Relaxed surfaces of ZnIn (P63/mmc)

Miller indices refer to the conventional cell with roughly a = 4.4 Å, c = 5.0 Å. A slab's termination, or an adsorbate's site, needn't be the most stable one. Unless it was free, the lattice is the bulk crystal's, which may come from another functional.

A (10-11) slab (20 In and 20 Zn atoms), relaxed in r2SCAN+rVV10:
40
Lattice="6.6566 0 0 -2.849 8.2306 0 0 0 29.432" pbc="T T F"
In 1.122 7.304 8.091
In 3.021 3.255 8.374
In -0.562 2.31 8.538
Zn 0.646 4.66 8.544
Zn 1.718 0.616 8.728
In -1.769 5.897 8.791
Zn 3.332 8.03 9.796
Zn 3.888 1.181 10.031
Zn 2.406 5.537 10.124
In 0.023 4.647 11.358
Zn 5.819 1.919 11.547
In 1.672 0.49 11.579
In 3.373 3.417 11.707
Zn 4.285 6.114 11.746
In 1.821 7.532 12.16
Zn 0.986 2.659 13.118
Zn -0.513 6.694 13.342
In 5.302 1.743 14.371
Zn 2.995 3.286 14.472
In 3.714 6.002 14.499
In 0.586 4.703 14.933
Zn 1.305 7.419 14.96
In 1.847 0.732 15.061
Zn 4.813 4.012 16.09
Zn 3.314 8.046 16.314
In 2.479 3.173 17.272
Zn 0.015 4.592 17.686
In 0.927 7.289 17.725
Zn 1.33 0.555 17.885
In 5.477 1.985 17.853
In 4.277 6.058 18.074
Zn 1.894 5.168 19.308
Zn 3.262 1.294 19.401
Zn 0.968 2.675 19.636
In -0.588 4.808 20.641
Zn 5.431 1.859 20.704
In 1.054 0.165 20.894
Zn 3.655 6.045 20.888
In 1.279 7.45 21.058
In 3.178 3.402 21.341

A (10-11) slab (10 In and 10 Zn atoms), relaxed in r2SCAN+rVV10 with the first 8 atoms held:
20
Lattice="4.3549 0 0 2.1774 6.2904 0 0 0 28.1743" pbc="T T F"
Zn 2.177 5.797 11.949
In 2.177 3.283 13.207
Zn 4.355 1.521 13.458
In 4.355 6.051 13.71
Zn 4.355 3.536 14.968
In 4.355 1.021 16.225
Zn 4.355 5.551 16.477
In 2.177 3.79 16.728
In 4.355 1.499 7.204
Zn 4.355 5.916 7.398
In 2.177 4.251 7.57
Zn 2.177 1.764 8.898
In 4.355 5.549 10.189
Zn 2.177 3.793 10.416
In 4.355 1.99 10.646
Zn 2.177 1.224 18.047
In 4.355 4.896 19.171
Zn 2.177 3.265 19.523
In 4.355 1.716 19.869
Zn 2.177 5.526 20.63

A (21-30) slab (16 In and 16 Zn atoms), relaxed in r2SCAN+rVV10:
32
Lattice="5.0344 0 0 0 11.5219 0 0 0 25.7437" pbc="T T F"
In 1.337 7.85 7.373
In 3.855 6.529 8.03
Zn 1.337 10.377 8.55
Zn 0.085 4.142 8.665
Zn 2.59 4.142 8.666
In 1.337 1.634 8.946
In 3.854 10.981 9.353
Zn 0.063 8.441 9.994
Zn 2.612 8.441 9.993
In 1.337 5.932 10.46
In 3.855 3.308 10.984
Zn 0.088 0.917 11.444
Zn 2.587 0.917 11.444
In 1.338 9.997 12.028
In 3.855 7.385 12.297
Zn 0.079 4.938 12.872
Zn 2.596 4.938 12.872
In 1.337 2.491 13.447
In 3.855 11.401 13.716
Zn 0.069 8.958 14.3
Zn 2.605 8.959 14.3
In 1.338 6.568 14.759
In 3.855 3.944 15.284
Zn 0.095 1.435 15.75
Zn 2.58 1.435 15.75
In 1.337 10.417 16.391
In 3.855 8.242 16.797
Zn 0.073 5.734 17.078
Zn 2.602 5.734 17.078
Zn 3.854 11.021 17.193
In 1.337 3.347 17.714
In 3.855 2.026 18.371

A (11-22) slab (14 In and 14 Zn atoms), relaxed in r2SCAN+rVV10:
28
Lattice="6.6566 0 0 0 7.5428 0 0 0 25.8676" pbc="T T F"
In 2.946 2.87 7.593
In 5.606 1.473 7.996
Zn 0.473 3.548 8.652
Zn 3.591 7.41 8.917
Zn 1.444 1.146 9.45
In 4.742 4.812 9.365
In 1.357 5.921 9.51
Zn 5.718 7.344 10.35
Zn 2.385 3.506 10.487
In 6.556 2.472 11.373
In 3.544 1.144 11.509
Zn 4.302 3.829 12.042
Zn 1.043 7.404 11.977
In 1.91 4.917 12.934
In 5.239 6.266 12.934
Zn 6.175 3.829 13.825
Zn 2.778 7.404 13.891
In 0.277 1.144 14.359
In 3.922 2.472 14.495
Zn 1.436 3.506 15.38
Zn 4.76 7.344 15.518
Zn 2.376 1.146 16.418
In 2.464 5.921 16.357
In 5.735 4.812 16.502
Zn 0.23 7.41 16.951
Zn 3.348 3.548 17.215
In 4.871 1.473 17.872
In 0.875 2.87 18.275

A (10-10) slab (8 In and 8 Zn atoms), relaxed in r2SCAN+rVV10:
16
Lattice="4.3549 0 0 0 5.0344 0 0 0 28.1686" pbc="T T F"
In 0 3.776 7.367
Zn 2.177 0.019 8.405
Zn 2.177 2.499 8.405
In 0 1.259 9.632
In 2.177 3.776 10.935
Zn 0 0.006 12.185
Zn 0 2.511 12.185
In 2.177 1.259 13.459
In 0 3.776 14.709
Zn 2.177 2.523 15.984
Zn 2.177 5.028 15.984
In 0 1.259 17.234
In 2.177 3.776 18.536
Zn 0 2.536 19.763
Zn 0 5.016 19.763
In 2.177 1.259 20.802
